Relaxed structures: Pnma CaH2(001) on Pm-3m CsBr(110)

5 cells of CaH2(001) on 4 of CsBr(110), with [100] along [1-10]; the film is strained by +2.6% and −3.6% in the plane and +0.7% along its normal. The learned potential PET-MAD placed the film on the substrate, for up to three pairs of terminations. DFT then relaxed up to 6 Å on each side of the interface, with the rest of the substrate held and the rest of the film rigid, and the same atoms of each slab alone.

The interface (24 Br, 60 Ca, 24 Cs and 120 H atoms), relaxed in r2SCAN+rVV10:
228
Lattice="0 6.04 0 -17.0836 0 0 0 0 50.4" pbc="T T F"
Br -14.949 6.035 6.937
Br -10.678 6.035 6.937
Br -6.407 6.035 6.937
Br -2.136 6.035 6.937
Cs -12.812 3.019 6.95
Cs -8.541 3.019 6.95
Cs -4.271 3.019 6.95
Cs 0 3.019 6.95
Cs -17.073 0.009 9.96
Cs -12.802 0.009 9.96
Cs -8.531 0.009 9.96
Cs -4.26 0.009 9.96
Br -14.957 3.018 9.954
Br -10.686 3.018 9.954
Br -6.415 3.018 9.954
Br -2.144 3.018 9.954
Br -14.948 0 12.99
Br -10.677 0 12.99
Br -6.406 0 12.99
Br -2.135 0 12.99
Cs -12.813 3.02 12.99
Cs -8.542 3.02 12.99
Cs -4.271 3.02 12.99
Cs 0 3.02 12.99
Cs -12.813 0 16.01
Cs -8.542 0 16.01
Cs -4.271 0 16.01
Cs 0 0 16.01
Br -14.948 3.02 16.01
Br -10.677 3.02 16.01
Br -6.406 3.02 16.01
Br -2.135 3.02 16.01
Br -10.66 0.015 19.027
Br -6.403 0.044 19.049
Br -2.149 0.018 19.029
Cs -12.796 3.005 19.02
Cs -8.528 3.05 19.044
Cs -0.011 3.006 19.017
Cs -4.279 3.055 19.04
Br -14.948 6.024 19
Br -14.949 2.974 21.922
Br -10.611 3.082 22.03
Br -2.205 3.086 22.039
Cs -17.071 5.964 22.111
Cs -12.829 5.963 22.106
Cs -8.532 0.06 22.154
Cs -4.276 0.061 22.154
Br -6.403 3.181 22.182
H -6.389 1.232 24.55
H -16.675 1.378 24.532
H -13.191 1.38 24.53
H -9.751 1.304 24.57
H -3.027 1.299 24.571
Ca -14.933 2.772 24.837
Ca -11.471 2.77 24.847
Ca -8.067 2.759 24.823
Ca -4.71 2.757 24.819
H -14.932 5.109 24.776
H -11.534 5.08 24.825
H -1.246 5.077 24.829
Ca -1.309 2.769 24.85
H -8.116 5.029 24.86
H -4.665 5.027 24.86
H -16.649 3.489 25.99
H -13.214 3.49 25.989
H -9.776 3.471 25.999
H -6.388 3.454 26.001
H -3.005 3.469 25.999
Ca -16.64 5.743 26.228
Ca -13.223 5.745 26.226
Ca -9.803 5.727 26.233
Ca -6.389 5.713 26.23
Ca -2.977 5.725 26.233
H -14.932 1.44 26.724
H -11.51 1.443 26.736
H -8.088 1.445 26.735
H -4.691 1.444 26.734
H -1.27 1.442 26.738
H -14.932 4.475 27.638
H -11.512 4.467 27.645
H -1.268 4.466 27.645
H -8.095 4.463 27.661
H -4.684 4.464 27.663
Ca -16.644 2.705 28.099
Ca -13.219 2.705 28.098
Ca -9.798 2.697 28.103
Ca -6.389 2.69 28.104
Ca -2.982 2.696 28.104
H -16.639 0.412 28.372
H -13.223 0.412 28.371
H -9.806 0.408 28.375
H -6.389 0.403 28.376
H -2.973 0.407 28.375
H -14.931 2.116 29.357
H -11.514 2.114 29.36
H -8.097 2.11 29.366
H -4.682 2.109 29.367
H -1.266 2.114 29.361
Ca -14.931 5.872 29.653
Ca -11.514 5.872 29.653
Ca -8.098 5.872 29.653
Ca -4.681 5.872 29.653
Ca -1.264 5.872 29.653
H -16.64 4.109 30.035
H -13.223 4.109 30.035
H -9.807 4.109 30.035
H -6.39 4.109 30.035
H -2.973 4.109 30.035
H -16.64 1.088 31.084
H -13.223 1.088 31.084
H -9.806 1.088 31.084
H -6.39 1.088 31.084
H -2.973 1.088 31.084
Ca -14.931 2.852 31.467
Ca -11.514 2.852 31.467
Ca -8.098 2.852 31.467
Ca -4.681 2.852 31.467
Ca -1.264 2.852 31.467
H -14.932 5.139 31.77
H -11.515 5.139 31.77
H -8.098 5.139 31.77
H -4.681 5.139 31.77
H -1.265 5.139 31.77
H -16.64 3.442 32.756
H -13.223 3.442 32.756
H -9.806 3.442 32.756
H -6.389 3.442 32.756
H -2.973 3.442 32.756
Ca -16.64 5.729 33.059
Ca -13.223 5.729 33.059
Ca -9.806 5.729 33.059
Ca -6.39 5.729 33.059
Ca -2.973 5.729 33.059
H -14.932 1.452 33.441
H -11.515 1.452 33.441
H -8.098 1.452 33.441
H -4.681 1.452 33.441
H -1.265 1.452 33.441
H -14.931 4.473 34.489
H -11.515 4.473 34.489
H -8.098 4.473 34.489
H -4.681 4.473 34.489
H -1.265 4.473 34.489
Ca -16.64 2.709 34.873
Ca -13.223 2.709 34.873
Ca -9.806 2.709 34.873
Ca -6.389 2.709 34.873
Ca -2.973 2.709 34.873
H -16.64 0.422 35.176
H -13.223 0.422 35.176
H -9.806 0.422 35.176
H -6.389 0.422 35.176
H -2.973 0.422 35.176
H -14.931 2.119 36.161
H -11.515 2.119 36.161
H -8.098 2.119 36.161
H -4.681 2.119 36.161
H -1.265 2.119 36.161
Ca -14.931 5.872 36.464
Ca -11.514 5.872 36.464
Ca -8.098 5.872 36.464
Ca -4.681 5.872 36.464
Ca -1.264 5.872 36.464
H -16.64 4.109 36.846
H -13.223 4.109 36.846
H -9.807 4.109 36.846
H -6.39 4.109 36.846
H -2.973 4.109 36.846
H -16.64 1.088 37.895
H -13.223 1.088 37.895
H -9.806 1.088 37.895
H -6.39 1.088 37.895
H -2.973 1.088 37.895
Ca -14.931 2.852 38.279
Ca -11.514 2.852 38.279
Ca -8.098 2.852 38.279
Ca -4.681 2.852 38.279
Ca -1.264 2.852 38.279
H -14.932 5.139 38.582
H -11.515 5.139 38.582
H -8.098 5.139 38.582
H -4.681 5.139 38.582
H -1.265 5.139 38.582
H -16.639 3.441 39.543
H -13.223 3.441 39.543
H -9.806 3.441 39.543
H -6.389 3.441 39.543
H -2.973 3.441 39.543
Ca -16.64 5.739 39.816
Ca -13.223 5.739 39.816
Ca -9.807 5.739 39.816
Ca -6.39 5.739 39.816
Ca -2.973 5.739 39.816
H -14.931 1.45 40.231
H -11.514 1.45 40.231
H -8.097 1.45 40.231
H -4.681 1.45 40.231
H -1.264 1.45 40.231
H -14.933 4.469 41.179
H -11.517 4.469 41.179
H -8.1 4.469 41.179
H -4.683 4.469 41.179
H -1.266 4.469 41.179
Ca -16.641 2.744 41.739
Ca -13.224 2.744 41.739
Ca -9.808 2.744 41.739
Ca -6.391 2.744 41.739
Ca -2.974 2.744 41.739
H -16.64 0.483 41.861
H -13.223 0.483 41.861
H -9.806 0.483 41.861
H -6.39 0.483 41.861
H -2.973 0.483 41.861
H -14.935 2.021 43.037
H -11.518 2.021 43.037
H -8.101 2.021 43.037
H -4.684 2.021 43.037
H -1.268 2.021 43.037
Ca -14.93 5.816 43.029
Ca -11.513 5.816 43.029
Ca -8.097 5.816 43.029
Ca -4.68 5.816 43.029
Ca -1.263 5.816 43.029
H -16.644 4.514 43.49
H -13.227 4.514 43.49
H -9.81 4.514 43.49
H -6.394 4.514 43.49
H -2.977 4.514 43.49

The strained slab of Pnma CaH2(001) alone (60 Ca and 120 H atoms), relaxed in r2SCAN+rVV10:
180
Lattice="0 6.04 0 -17.0836 0 0 0 0 33.6" pbc="T T F"
H -16.639 1.464 7.277
H -13.222 1.463 7.277
H -9.805 1.463 7.277
H -6.388 1.463 7.276
H -2.971 1.463 7.276
Ca -14.93 2.787 7.736
Ca -11.513 2.787 7.736
Ca -8.096 2.787 7.736
Ca -4.68 2.787 7.736
Ca -1.263 2.787 7.736
H -14.93 5.034 7.702
H -11.514 5.034 7.702
H -8.097 5.034 7.702
H -4.68 5.034 7.702
H -1.264 5.034 7.702
H -16.638 3.484 8.888
H -13.221 3.484 8.888
H -9.805 3.484 8.888
H -6.388 3.484 8.888
H -2.971 3.484 8.888
Ca -16.639 5.75 9.017
Ca -13.222 5.749 9.018
Ca -9.805 5.75 9.017
Ca -6.388 5.75 9.018
Ca -2.972 5.75 9.018
H -14.93 1.44 9.566
H -11.513 1.44 9.566
H -8.096 1.44 9.566
H -4.68 1.44 9.566
H -1.264 1.44 9.566
H -14.93 4.454 10.506
H -11.513 4.455 10.506
H -8.097 4.454 10.506
H -4.68 4.455 10.506
H -1.263 4.454 10.506
Ca -16.639 2.705 10.958
Ca -13.222 2.705 10.958
Ca -9.805 2.705 10.958
Ca -6.388 2.705 10.958
Ca -2.972 2.705 10.958
H -16.638 0.407 11.198
H -13.222 0.407 11.198
H -9.805 0.407 11.198
H -6.388 0.407 11.198
H -2.971 0.407 11.198
H -14.93 2.103 12.204
H -11.513 2.103 12.204
H -8.097 2.103 12.204
H -4.68 2.103 12.204
H -1.263 2.103 12.204
Ca -14.93 5.865 12.478
Ca -11.513 5.865 12.478
Ca -8.096 5.865 12.478
Ca -4.68 5.865 12.478
Ca -1.263 5.865 12.478
H -16.639 4.102 12.861
H -13.222 4.102 12.861
H -9.805 4.102 12.861
H -6.388 4.102 12.861
H -2.972 4.102 12.861
H -16.639 1.082 13.91
H -13.222 1.082 13.91
H -9.805 1.082 13.91
H -6.388 1.082 13.91
H -2.972 1.082 13.91
Ca -14.93 2.845 14.293
Ca -11.513 2.845 14.293
Ca -8.096 2.845 14.293
Ca -4.679 2.845 14.293
Ca -1.263 2.845 14.293
H -14.93 5.132 14.596
H -11.513 5.132 14.596
H -8.097 5.132 14.596
H -4.68 5.132 14.596
H -1.263 5.132 14.596
H -16.638 3.435 15.581
H -13.221 3.435 15.581
H -9.805 3.435 15.581
H -6.388 3.435 15.581
H -2.971 3.435 15.581
Ca -16.638 5.722 15.884
Ca -13.222 5.722 15.884
Ca -9.805 5.722 15.884
Ca -6.388 5.722 15.884
Ca -2.971 5.722 15.884
H -14.93 1.446 16.267
H -11.514 1.446 16.267
H -8.097 1.446 16.267
H -4.68 1.446 16.267
H -1.263 1.446 16.267
H -14.93 4.467 17.315
H -11.513 4.467 17.315
H -8.097 4.467 17.315
H -4.68 4.467 17.315
H -1.263 4.467 17.315
Ca -16.638 2.702 17.698
Ca -13.221 2.702 17.698
Ca -9.805 2.702 17.698
Ca -6.388 2.702 17.698
Ca -2.971 2.702 17.698
H -16.638 0.416 18.001
H -13.222 0.416 18.001
H -9.805 0.416 18.001
H -6.388 0.416 18.001
H -2.971 0.416 18.001
H -14.93 2.112 18.987
H -11.513 2.112 18.987
H -8.097 2.112 18.987
H -4.68 2.112 18.987
H -1.263 2.112 18.987
Ca -14.93 5.865 19.289
Ca -11.513 5.865 19.289
Ca -8.096 5.865 19.289
Ca -4.68 5.865 19.289
Ca -1.263 5.865 19.289
H -16.639 4.102 19.672
H -13.222 4.102 19.672
H -9.805 4.102 19.672
H -6.388 4.102 19.672
H -2.972 4.102 19.672
H -16.639 1.082 20.721
H -13.222 1.082 20.721
H -9.805 1.082 20.721
H -6.388 1.082 20.721
H -2.972 1.082 20.721
Ca -14.93 2.845 21.104
Ca -11.513 2.845 21.104
Ca -8.096 2.845 21.104
Ca -4.679 2.845 21.104
Ca -1.263 2.845 21.104
H -14.93 5.132 21.407
H -11.513 5.132 21.407
H -8.097 5.132 21.407
H -4.68 5.132 21.407
H -1.263 5.132 21.407
H -16.638 3.435 22.368
H -13.221 3.435 22.368
H -9.805 3.435 22.368
H -6.388 3.435 22.368
H -2.971 3.435 22.368
Ca -16.639 5.732 22.642
Ca -13.222 5.732 22.642
Ca -9.805 5.732 22.642
Ca -6.389 5.732 22.642
Ca -2.972 5.732 22.642
H -14.929 1.444 23.056
H -11.513 1.444 23.056
H -8.096 1.444 23.056
H -4.679 1.444 23.056
H -1.262 1.444 23.056
H -14.932 4.463 24.005
H -11.515 4.463 24.005
H -8.098 4.463 24.005
H -4.682 4.463 24.005
H -1.265 4.463 24.005
Ca -16.64 2.738 24.564
Ca -13.223 2.738 24.564
Ca -9.806 2.738 24.564
Ca -6.389 2.738 24.564
Ca -2.973 2.738 24.564
H -16.638 0.477 24.687
H -13.222 0.477 24.687
H -9.805 0.477 24.687
H -6.388 0.477 24.687
H -2.972 0.477 24.687
H -14.933 2.015 25.863
H -11.516 2.015 25.863
H -8.1 2.015 25.863
H -4.683 2.015 25.863
H -1.266 2.015 25.863
Ca -14.929 5.81 25.854
Ca -11.512 5.81 25.854
Ca -8.095 5.81 25.854
Ca -4.679 5.81 25.854
Ca -1.262 5.81 25.854
H -16.643 4.508 26.315
H -13.226 4.508 26.315
H -9.809 4.508 26.315
H -6.392 4.508 26.315
H -2.976 4.508 26.315
